Relaxed structures: MoO3 on WSeS

In the stack, the two sheets are strained by up to about 3% to share a cell.

The stack (Mo14O42S11Se11W11), relaxed in r2SCAN+rVV10:
89
Lattice="8.5647 0 0 0.9138 11.6325 0 0 0 26.474" pbc="T T F"
Se 1.842 0.354 7.006
Se 7.375 1.409 7.005
Se 4.345 2.466 7.002
Se 1.314 3.526 6.998
Se 6.849 4.584 6.996
Se 3.817 5.642 6.996
Se 0.784 6.7 6.997
Se 6.318 7.759 6.998
Se 3.286 8.816 7
Se 8.819 9.874 7.001
Se 5.787 10.931 7.005
W 5.536 1.053 8.71
W 2.505 2.112 8.705
W 8.04 3.166 8.699
W 5.009 4.224 8.697
W 1.977 5.285 8.698
W 7.51 6.343 8.699
W 4.479 7.398 8.7
W 1.445 8.453 8.7
W 6.979 9.512 8.704
W 3.947 10.57 8.707
W 0.916 11.627 8.709
S 1.843 0.356 10.24
S 7.376 1.415 10.24
S 4.344 2.476 10.234
S 1.313 3.536 10.224
S 6.851 4.589 10.216
S 3.821 5.641 10.224
S 0.784 6.698 10.233
S 6.313 7.758 10.233
S 3.28 8.811 10.228
S 8.817 9.867 10.231
S 5.788 10.928 10.237
O 4.842 1.056 13.185
O 1.298 2.704 13.193
O 6.312 4.375 13.196
O 2.775 6.047 13.186
O 7.811 7.707 13.184
O 4.28 9.375 13.188
O 9.298 11.041 13.185
Mo 4.703 1.12 14.854
Mo 1.161 2.782 14.861
Mo 6.184 4.445 14.863
Mo 2.645 6.107 14.856
Mo 7.672 7.769 14.854
Mo 4.132 9.431 14.856
Mo 9.156 11.093 14.854
O 6.663 0.2 15.076
O 3.124 1.861 15.076
O 8.147 3.524 15.077
O 4.606 5.188 15.082
O 1.066 6.848 15.079
O 6.093 8.509 15.076
O 2.552 10.169 15.075
O 0.688 0.998 15.419
O 5.714 2.66 15.418
O 2.172 4.324 15.415
O 7.198 5.986 15.416
O 3.657 7.646 15.414
O 8.682 9.308 15.413
O 5.143 10.97 15.416
O 4.952 1.004 17.25
O 1.412 2.667 17.249
O 4.381 9.313 17.249
O 6.436 4.328 17.252
O 2.896 5.99 17.251
O 7.921 7.652 17.251
O 9.406 10.975 17.25
O 2.521 0.14 17.584
O 7.546 1.801 17.586
O 4.007 3.462 17.585
O 0.466 5.126 17.585
O 5.491 6.788 17.584
O 1.951 8.448 17.585
O 6.975 10.111 17.585
Mo 0.946 0.879 17.811
Mo 5.971 2.54 17.811
Mo 2.432 4.203 17.811
Mo 7.456 5.865 17.811
Mo 3.916 7.526 17.811
Mo 8.94 9.188 17.811
Mo 5.4 10.85 17.81
O 0.808 0.943 19.476
O 5.83 2.604 19.476
O 2.292 4.266 19.475
O 7.317 5.927 19.476
O 3.776 7.589 19.475
O 8.801 9.253 19.475
O 5.259 10.913 19.475
